Relaxed surfaces of Nb12O29 (C2/m)

Miller indices refer to the conventional cell with roughly a = 21.1 Å, b = 3.9 Å, c = 16.0 Å, beta = 113.1°. A slab's termination, or an adsorbate's site, needn't be the most stable one. Unless it was free, the lattice is the bulk crystal's, which may come from another functional.

A (001) slab (12 Nb and 29 O atoms, net moment 0.9 μB), relaxed in RPBE:
41
Lattice="3.8443 0 0 -1.9222 10.5773 0 0 0 27.8962" pbc="T T F"
O 0 10.571 7.462
O 0 2.079 7.609
O 1.922 4.415 7.619
O 0 6.15 7.619
O 1.922 8.486 7.606
Nb 1.922 10.572 7.976
Nb 0 3.867 8.06
Nb 1.922 6.698 8.06
O 1.922 10.572 9.732
O 0 3.885 9.83
O 1.922 6.683 9.83
O 0 10.576 11.767
O 1.922 4.392 11.88
O 0 6.181 11.88
O 0 2.037 11.957
Nb 0 3.858 12.038
Nb 1.922 6.716 12.039
O 1.922 8.537 11.956
Nb -1.922 10.576 12.035
O 0 0 13.948
O 0 3.968 13.948
O 1.922 6.61 13.948
Nb 0 0.001 15.862
O 0 2.04 15.94
Nb 0 3.861 15.857
Nb 1.922 6.719 15.859
O 1.922 8.541 15.939
O 1.922 4.397 16.016
O 0 6.185 16.016
O 1.922 0.001 16.129
O 0 3.894 18.067
O 1.922 6.692 18.066
O 0 0.005 18.164
Nb 0 3.879 19.836
Nb 1.922 6.71 19.836
Nb 0 0.005 19.92
O 0 2.092 20.29
O 1.922 4.428 20.277
O 0 6.162 20.277
O 1.922 8.498 20.288
O 1.922 0.006 20.434

A (001) slab with CO added as an adsorbate (1 C, 24 Nb and 59 O atoms, net moment 1.9 μB), relaxed in RPBE with the first 44 atoms held:
84
Lattice="7.6886 0 0 -1.9222 10.5773 0 0 0 27.8962" pbc="T T F"
O 0 10.571 6.212
O 3.844 10.571 6.212
O 0 2.079 6.359
O 3.844 2.079 6.359
O 1.922 4.415 6.369
O 5.766 4.415 6.369
O 0 6.15 6.369
O 3.844 6.15 6.369
O 1.922 8.486 6.356
O 5.766 8.486 6.356
Nb 1.922 10.572 6.726
Nb 5.766 10.572 6.726
Nb 0 3.867 6.81
Nb 3.844 3.867 6.81
Nb 1.922 6.698 6.81
Nb 5.766 6.698 6.81
O 1.922 10.572 8.482
O 5.766 10.572 8.482
O 0 3.885 8.58
O 3.844 3.885 8.58
O 1.922 6.683 8.58
O 5.766 6.683 8.58
O 0 10.576 10.517
O 3.844 10.576 10.517
O 1.922 4.392 10.63
O 5.766 4.392 10.63
O 0 6.181 10.63
O 3.844 6.181 10.63
O 0 2.037 10.707
O 3.844 2.037 10.707
O 1.922 8.537 10.706
O 5.766 8.537 10.706
Nb 0 3.858 10.788
Nb 3.844 3.858 10.788
Nb 1.922 6.716 10.789
Nb 5.766 6.716 10.789
Nb -1.922 10.576 10.785
Nb 1.922 10.576 10.785
O 0 0 12.698
O 3.844 0 12.698
O 0 3.968 12.698
O 3.844 3.968 12.698
O 1.922 6.61 12.698
O 5.766 6.61 12.698
Nb 3.775 0.001 14.613
Nb 7.619 0 14.61
Nb 0.014 3.858 14.605
Nb 3.859 3.859 14.605
Nb 1.936 6.716 14.617
Nb 5.781 6.719 14.608
O 0.021 2.036 14.686
O 3.864 2.036 14.682
O 1.943 8.537 14.701
O 5.787 8.541 14.686
O 1.934 4.393 14.764
O 5.778 4.393 14.762
O 0.012 6.182 14.766
O 3.856 6.181 14.766
O 0.013 10.574 14.883
O 3.858 10.575 14.882
O 0.007 3.883 16.807
O 3.858 3.883 16.807
O 1.933 6.673 16.843
O 5.777 6.695 16.801
O 0.012 0.001 16.91
O 3.858 0.029 16.9
Nb 0.011 3.873 18.576
Nb 3.855 3.881 18.577
Nb 1.932 6.715 18.619
Nb 5.778 6.706 18.572
Nb 0.013 0.002 18.665
Nb 3.857 0.021 18.656
O 0.009 2.086 19.037
O 3.859 2.095 19.045
O 1.932 4.411 19.016
O 5.779 4.421 19.021
O -0.001 6.153 19.012
O 3.868 6.152 19.014
O 1.933 8.522 19.003
O 5.779 8.494 19.039
O 1.935 0.009 19.18
O 5.779 0.007 19.181
C 1.93 6.805 21.48
O 1.924 7.073 22.586

A (001) slab with N added as an adsorbate (1 N, 24 Nb and 58 O atoms, net moment 1.7 μB), relaxed in RPBE with the first 60 atoms held:
83
Lattice="7.6886 0 0 -1.9222 10.5773 0 0 0 27.8962" pbc="T T F"
O 0 10.571 6.212
O 3.844 10.571 6.212
O 0 2.079 6.359
O 3.844 2.079 6.359
O 1.922 4.415 6.369
O 5.766 4.415 6.369
O 0 6.15 6.369
O 3.844 6.15 6.369
O 1.922 8.486 6.356
O 5.766 8.486 6.356
Nb 1.922 10.572 6.726
Nb 5.766 10.572 6.726
Nb 0 3.867 6.81
Nb 3.844 3.867 6.81
Nb 1.922 6.698 6.81
Nb 5.766 6.698 6.81
O 1.922 10.572 8.482
O 5.766 10.572 8.482
O 0 3.885 8.58
O 3.844 3.885 8.58
O 1.922 6.683 8.58
O 5.766 6.683 8.58
O 0 10.576 10.517
O 3.844 10.576 10.517
O 1.922 4.392 10.63
O 5.766 4.392 10.63
O 0 6.181 10.63
O 3.844 6.181 10.63
O 0 2.037 10.707
O 3.844 2.037 10.707
O 1.922 8.537 10.706
O 5.766 8.537 10.706
Nb 0 3.858 10.788
Nb 3.844 3.858 10.788
Nb 1.922 6.716 10.789
Nb 5.766 6.716 10.789
Nb -1.922 10.576 10.785
Nb 1.922 10.576 10.785
O 0 0 12.698
O 3.844 0 12.698
O 0 3.968 12.698
O 3.844 3.968 12.698
O 1.922 6.61 12.698
O 5.766 6.61 12.698
Nb 0 0.001 14.612
Nb 3.844 0.001 14.612
Nb 0 3.861 14.607
Nb 3.844 3.861 14.607
Nb 1.922 6.719 14.609
Nb 5.766 6.719 14.609
O 0 2.04 14.69
O 3.844 2.04 14.69
O 1.922 8.541 14.689
O 5.766 8.541 14.689
O 1.922 4.397 14.766
O 5.766 4.397 14.766
O 0 6.185 14.766
O 3.844 6.185 14.766
O 1.922 0.001 14.879
O 5.766 0.001 14.879
O 3.84 0.09 16.829
O -0.002 3.884 16.751
O 3.879 3.864 16.752
O 1.926 6.661 16.767
O 5.797 6.68 16.783
O -0.001 0.052 16.871
Nb 0.04 3.878 18.528
Nb 3.872 3.852 18.532
Nb 3.848 0.031 18.594
Nb 0 0.071 18.636
Nb 1.994 6.781 18.613
Nb 5.767 6.753 18.56
O 1.972 4.331 18.902
O 5.771 4.369 18.933
O 2.102 8.622 18.853
O 3.902 2.076 19.026
N 0.016 6.069 18.983
O 3.882 6.126 19.01
O 5.801 8.537 19
O 1.99 0.003 19.113
O 5.835 0.061 19.127
O 0.07 2.074 19.067
O 0.729 6.513 20.161

A (001) slab with N added as an adsorbate (1 N, 24 Nb and 58 O atoms, net moment 1.7 μB), relaxed in RPBE with the first 60 atoms held:
83
Lattice="7.6886 0 0 -1.9222 10.5773 0 0 0 27.8962" pbc="T T F"
O 0 10.571 6.212
O 3.844 10.571 6.212
O 0 2.079 6.359
O 3.844 2.079 6.359
O 1.922 4.415 6.369
O 5.766 4.415 6.369
O 0 6.15 6.369
O 3.844 6.15 6.369
O 1.922 8.486 6.356
O 5.766 8.486 6.356
Nb 1.922 10.572 6.726
Nb 5.766 10.572 6.726
Nb 0 3.867 6.81
Nb 3.844 3.867 6.81
Nb 1.922 6.698 6.81
Nb 5.766 6.698 6.81
O 1.922 10.572 8.482
O 5.766 10.572 8.482
O 0 3.885 8.58
O 3.844 3.885 8.58
O 1.922 6.683 8.58
O 5.766 6.683 8.58
O 0 10.576 10.517
O 3.844 10.576 10.517
O 1.922 4.392 10.63
O 5.766 4.392 10.63
O 0 6.181 10.63
O 3.844 6.181 10.63
O 0 2.037 10.707
O 3.844 2.037 10.707
O 1.922 8.537 10.706
O 5.766 8.537 10.706
Nb 0 3.858 10.788
Nb 3.844 3.858 10.788
Nb 1.922 6.716 10.789
Nb 5.766 6.716 10.789
Nb -1.922 10.576 10.785
Nb 1.922 10.576 10.785
O 0 0 12.698
O 3.844 0 12.698
O 0 3.968 12.698
O 3.844 3.968 12.698
O 1.922 6.61 12.698
O 5.766 6.61 12.698
Nb 0 0.001 14.612
Nb 3.844 0.001 14.612
Nb 0 3.861 14.607
Nb 3.844 3.861 14.607
Nb 1.922 6.719 14.609
Nb 5.766 6.719 14.609
O 0 2.04 14.69
O 3.844 2.04 14.69
O 1.922 8.541 14.689
O 5.766 8.541 14.689
O 1.922 4.397 14.766
O 5.766 4.397 14.766
O 0 6.185 14.766
O 3.844 6.185 14.766
O 1.922 0.001 14.879
O 5.766 0.001 14.879
O 1.921 6.71 16.742
O 0.001 0.013 16.812
O 0.008 3.914 16.77
O 3.835 3.897 16.779
O 5.764 6.679 16.78
O 1.924 10.557 16.893
Nb -0.011 3.892 18.548
Nb 1.92 6.623 18.535
Nb 0.001 0.018 18.578
Nb 3.853 3.9 18.556
Nb 5.765 6.736 18.561
Nb 3.843 0.052 18.703
O 0.031 2.124 18.996
O 5.766 4.36 18.96
O 1.92 4.469 18.997
O -0.078 6.116 19.016
O 3.917 6.105 19.019
O 5.756 8.539 18.972
O 1.878 0.122 19.061
O 5.815 0.157 19.058
O 3.815 2.136 19.056
N 1.928 8.403 19.138
O 1.942 9.21 20.221

A (001) slab (24 Nb and 58 O atoms, net moment 1.9 μB), relaxed in RPBE with the first 60 atoms held:
82
Lattice="7.6886 0 0 -1.9222 10.5773 0 0 0 27.8962" pbc="T T F"
O 0 10.571 6.212
O 3.844 10.571 6.212
O 0 2.079 6.359
O 3.844 2.079 6.359
O 1.922 4.415 6.369
O 5.766 4.415 6.369
O 0 6.15 6.369
O 3.844 6.15 6.369
O 1.922 8.486 6.356
O 5.766 8.486 6.356
Nb 1.922 10.572 6.726
Nb 5.766 10.572 6.726
Nb 0 3.867 6.81
Nb 3.844 3.867 6.81
Nb 1.922 6.698 6.81
Nb 5.766 6.698 6.81
O 1.922 10.572 8.482
O 5.766 10.572 8.482
O 0 3.885 8.58
O 3.844 3.885 8.58
O 1.922 6.683 8.58
O 5.766 6.683 8.58
O 0 10.576 10.517
O 3.844 10.576 10.517
O 1.922 4.392 10.63
O 5.766 4.392 10.63
O 0 6.181 10.63
O 3.844 6.181 10.63
O 0 2.037 10.707
O 3.844 2.037 10.707
O 1.922 8.537 10.706
O 5.766 8.537 10.706
Nb 0 3.858 10.788
Nb 3.844 3.858 10.788
Nb 1.922 6.716 10.789
Nb 5.766 6.716 10.789
Nb -1.922 10.576 10.785
Nb 1.922 10.576 10.785
O 0 0 12.698
O 3.844 0 12.698
O 0 3.968 12.698
O 3.844 3.968 12.698
O 1.922 6.61 12.698
O 5.766 6.61 12.698
Nb 0 0.001 14.612
Nb 3.844 0.001 14.612
Nb 0 3.861 14.607
Nb 3.844 3.861 14.607
Nb 1.922 6.719 14.609
Nb 5.766 6.719 14.609
O 0 2.04 14.69
O 3.844 2.04 14.69
O 1.922 8.541 14.689
O 5.766 8.541 14.689
O 1.922 4.397 14.766
O 5.766 4.397 14.766
O 0 6.185 14.766
O 3.844 6.185 14.766
O 1.922 0.001 14.879
O 5.766 0.001 14.879
O -0.008 3.901 16.814
O 3.837 3.9 16.815
O 1.911 6.696 16.815
O 5.761 6.699 16.815
O 0.007 0.014 16.913
O 3.844 0.009 16.912
Nb -0.007 3.891 18.584
Nb 3.838 3.891 18.585
Nb 1.916 6.721 18.585
Nb 5.762 6.722 18.585
Nb 0.008 0.018 18.668
Nb 3.85 0.013 18.668
O -0.006 2.105 19.04
O 3.841 2.106 19.041
O 1.917 4.443 19.023
O 5.761 4.444 19.024
O -0.004 6.176 19.034
O 3.838 6.18 19.026
O 1.914 8.513 19.029
O 5.764 8.512 19.033
O 1.923 0.02 19.186
O 5.767 0.015 19.18

A (001) slab with H added as an adsorbate (1 H, 24 Nb and 58 O atoms, net moment 2.5 μB), relaxed in RPBE with the first 60 atoms held:
83
Lattice="7.6886 0 0 -1.9222 10.5773 0 0 0 27.8962" pbc="T T F"
O 0 10.571 6.212
O 3.844 10.571 6.212
O 0 2.079 6.359
O 3.844 2.079 6.359
O 1.922 4.415 6.369
O 5.766 4.415 6.369
O 0 6.15 6.369
O 3.844 6.15 6.369
O 1.922 8.486 6.356
O 5.766 8.486 6.356
Nb 1.922 10.572 6.726
Nb 5.766 10.572 6.726
Nb 0 3.867 6.81
Nb 3.844 3.867 6.81
Nb 1.922 6.698 6.81
Nb 5.766 6.698 6.81
O 1.922 10.572 8.482
O 5.766 10.572 8.482
O 0 3.885 8.58
O 3.844 3.885 8.58
O 1.922 6.683 8.58
O 5.766 6.683 8.58
O 0 10.576 10.517
O 3.844 10.576 10.517
O 1.922 4.392 10.63
O 5.766 4.392 10.63
O 0 6.181 10.63
O 3.844 6.181 10.63
O 0 2.037 10.707
O 3.844 2.037 10.707
O 1.922 8.537 10.706
O 5.766 8.537 10.706
Nb 0 3.858 10.788
Nb 3.844 3.858 10.788
Nb 1.922 6.716 10.789
Nb 5.766 6.716 10.789
Nb -1.922 10.576 10.785
Nb 1.922 10.576 10.785
O 0 0 12.698
O 3.844 0 12.698
O 0 3.968 12.698
O 3.844 3.968 12.698
O 1.922 6.61 12.698
O 5.766 6.61 12.698
Nb 0 0.001 14.612
Nb 3.844 0.001 14.612
Nb 0 3.861 14.607
Nb 3.844 3.861 14.607
Nb 1.922 6.719 14.609
Nb 5.766 6.719 14.609
O 0 2.04 14.69
O 3.844 2.04 14.69
O 1.922 8.541 14.689
O 5.766 8.541 14.689
O 1.922 4.397 14.766
O 5.766 4.397 14.766
O 0 6.185 14.766
O 3.844 6.185 14.766
O 1.922 0.001 14.879
O 5.766 0.001 14.879
O 0.003 3.889 16.829
O 3.841 3.886 16.833
O 1.922 6.699 16.827
O 5.767 6.696 16.827
O 3.859 0.01 16.925
O 5.753 10.574 16.922
Nb 0 3.889 18.597
Nb 3.843 3.899 18.6
Nb 1.928 6.717 18.595
Nb 5.762 6.709 18.594
Nb 3.781 0 18.674
Nb -1.859 10.561 18.671
O 1.98 8.535 19.031
O 5.709 8.53 19.037
O -0.023 2.087 19.064
O 3.866 2.092 19.08
O 1.913 4.417 19.051
O 5.775 4.443 19.053
O 3.841 6.148 19.057
O 0.004 6.222 19.059
O -0.001 10.568 19.162
O 5.768 0.169 19.557
H 5.77 1.1 19.849

A (001) slab with OH added as an adsorbate (1 H, 24 Nb and 59 O atoms, net moment 1.7 μB), relaxed in RPBE with the first 60 atoms held:
84
Lattice="7.6886 0 0 -1.9222 10.5773 0 0 0 27.8962" pbc="T T F"
O 0 10.571 6.212
O 3.844 10.571 6.212
O 0 2.079 6.359
O 3.844 2.079 6.359
O 1.922 4.415 6.369
O 5.766 4.415 6.369
O 0 6.15 6.369
O 3.844 6.15 6.369
O 1.922 8.486 6.356
O 5.766 8.486 6.356
Nb 1.922 10.572 6.726
Nb 5.766 10.572 6.726
Nb 0 3.867 6.81
Nb 3.844 3.867 6.81
Nb 1.922 6.698 6.81
Nb 5.766 6.698 6.81
O 1.922 10.572 8.482
O 5.766 10.572 8.482
O 0 3.885 8.58
O 3.844 3.885 8.58
O 1.922 6.683 8.58
O 5.766 6.683 8.58
O 0 10.576 10.517
O 3.844 10.576 10.517
O 1.922 4.392 10.63
O 5.766 4.392 10.63
O 0 6.181 10.63
O 3.844 6.181 10.63
O 0 2.037 10.707
O 3.844 2.037 10.707
O 1.922 8.537 10.706
O 5.766 8.537 10.706
Nb 0 3.858 10.788
Nb 3.844 3.858 10.788
Nb 1.922 6.716 10.789
Nb 5.766 6.716 10.789
Nb -1.922 10.576 10.785
Nb 1.922 10.576 10.785
O 0 0 12.698
O 3.844 0 12.698
O 0 3.968 12.698
O 3.844 3.968 12.698
O 1.922 6.61 12.698
O 5.766 6.61 12.698
Nb 0 0.001 14.612
Nb 3.844 0.001 14.612
Nb 0 3.861 14.607
Nb 3.844 3.861 14.607
Nb 1.922 6.719 14.609
Nb 5.766 6.719 14.609
O 0 2.04 14.69
O 3.844 2.04 14.69
O 1.922 8.541 14.689
O 5.766 8.541 14.689
O 1.922 4.397 14.766
O 5.766 4.397 14.766
O 0 6.185 14.766
O 3.844 6.185 14.766
O 1.922 0.001 14.879
O 5.766 0.001 14.879
O 1.913 6.721 16.728
O 0.007 0.158 16.834
O 0.015 3.861 16.755
O 3.813 3.866 16.75
O 5.764 6.629 16.835
O 3.849 0.023 16.862
Nb -0.022 3.915 18.528
Nb 3.833 3.884 18.524
Nb 1.91 6.732 18.507
Nb 3.852 0.02 18.622
Nb 0.011 0.096 18.597
Nb 5.741 6.823 18.698
O 0.045 6.129 18.842
O 3.774 6.136 18.84
O 5.727 8.668 18.815
O 5.747 4.338 18.921
O 3.799 2.097 18.997
O 1.914 4.427 18.966
O 1.91 8.537 18.97
O 1.908 0.053 19.111
O 5.744 0.084 19.111
O 0.009 2.139 19.055
O 5.764 6.634 20.685
H 5.826 5.853 21.25

A (001) slab (12 Nb and 29 O atoms, net moment 1 μB), relaxed in r2SCAN:
41
Lattice="3.8116 0 0 -1.9058 10.4223 0 0 0 27.6654" pbc="T T F"
O 1.906 0.004 7.463
O 0 2.054 7.596
O 1.906 4.369 7.592
O 0 6.06 7.591
O 1.906 8.376 7.597
Nb 0 0.004 7.968
Nb 0 3.835 8.03
Nb 1.906 6.594 8.029
O 0 0.004 9.714
O 0 3.872 9.789
O 1.906 6.553 9.788
O 1.906 0 11.675
O 1.906 4.343 11.787
O 0 6.08 11.786
Nb 0 0 11.935
O 0 2.012 11.857
Nb 0 3.819 11.941
Nb 1.906 6.603 11.94
O 1.906 8.411 11.856
O 0 0 13.833
O 0 3.939 13.833
O 1.906 6.483 13.832
Nb 0 0 15.731
Nb 0 3.819 15.726
Nb 1.906 6.603 15.725
O 0 2.011 15.809
O 1.906 8.411 15.809
O 1.906 4.343 15.879
O 0 6.079 15.878
O 1.906 0 15.991
O 0 3.869 17.878
O 1.906 6.55 17.877
O 1.906 10.418 17.951
Nb 0 3.828 19.636
Nb 1.906 6.587 19.635
Nb 1.906 10.418 19.698
O 0 2.046 20.068
O 1.906 4.362 20.074
O 0 6.053 20.073
O 1.906 8.368 20.069
O 0 10.419 20.202

A (20-1) slab (24 Nb and 58 O atoms, net moment 2.8 μB), relaxed in r2SCAN:
82
Lattice="3.8116 0 0 1.9058 15.123 0 0 0 36.5311" pbc="T T F"
O 3.812 7.521 7.384
Nb 1.906 7.193 7.956
O 1.906 5.445 8.255
O 3.812 3.474 8.571
Nb 1.906 3.469 9.105
O 1.906 1.578 9.373
O 1.906 8.013 9.564
O 1.906 14.725 9.772
Nb 3.812 14.963 10.203
O 3.812 12.855 10.352
O 1.906 4.103 10.762
O 1.906 10.785 11.014
Nb 3.812 11.319 11.304
O 3.812 9.115 11.361
Nb 1.906 8.514 11.556
O 1.906 0.274 11.93
O 1.906 6.817 12.082
O 3.812 4.958 12.589
Nb 1.906 4.768 12.727
O 3.812 11.816 13.039
O 1.906 2.897 13.239
O 1.906 9.271 13.448
O 3.812 0.844 13.827
Nb 1.906 1.129 13.826
O 1.906 5.37 14.614
O 3.812 14.174 14.648
O 1.906 11.852 15.027
Nb 3.812 12.457 14.959
Nb 1.906 9.556 15.253
O 1.906 1.645 15.723
O 3.812 10.077 15.66
O 1.906 7.868 15.858
Nb 1.906 5.841 16.384
O 3.812 6.099 16.861
O 1.906 4.037 17.043
O 3.812 12.504 17.045
O 1.906 10.352 17.39
Nb 1.906 2.2 17.465
Nb 3.812 10.29 17.929
O 1.906 0.125 18.015
O 3.812 2.189 18.006
O 1.906 6.553 18.526
O 3.812 8.617 18.516
Nb 3.812 13.575 18.603
Nb 3.812 6.542 19.067
O 1.906 13.512 19.141
O 3.812 4.704 19.488
O 3.812 11.361 19.486
O 1.906 2.643 19.67
Nb 3.812 2.901 20.147
O 3.812 0.874 20.673
O 3.812 7.097 20.808
O 3.812 13.787 20.872
Nb 1.906 14.308 21.278
O 1.906 12.012 21.504
Nb 3.812 11.407 21.573
O 3.812 3.372 21.917
O 3.812 9.691 21.883
Nb 3.812 7.612 22.705
O 1.906 7.897 22.704
O 1.906 14.593 23.083
O 3.812 5.844 23.292
O 3.812 12.048 23.492
Nb 3.812 3.974 23.804
O 1.906 3.783 23.942
O 3.812 1.925 24.45
O 3.812 8.468 24.601
Nb 3.812 0.227 24.975
Nb 3.812 12.546 25.227
O 3.812 14.75 25.17
O 1.906 13.079 25.517
O 3.812 4.638 25.769
O 3.812 11.01 26.179
Nb 3.812 8.901 26.328
O 1.906 9.14 26.759
O 3.812 0.728 26.967
O 3.812 7.163 27.158
Nb 3.812 5.272 27.426
O 1.906 5.268 27.96
O 3.812 3.296 28.277
Nb 3.812 1.548 28.575
O 1.906 1.221 29.147
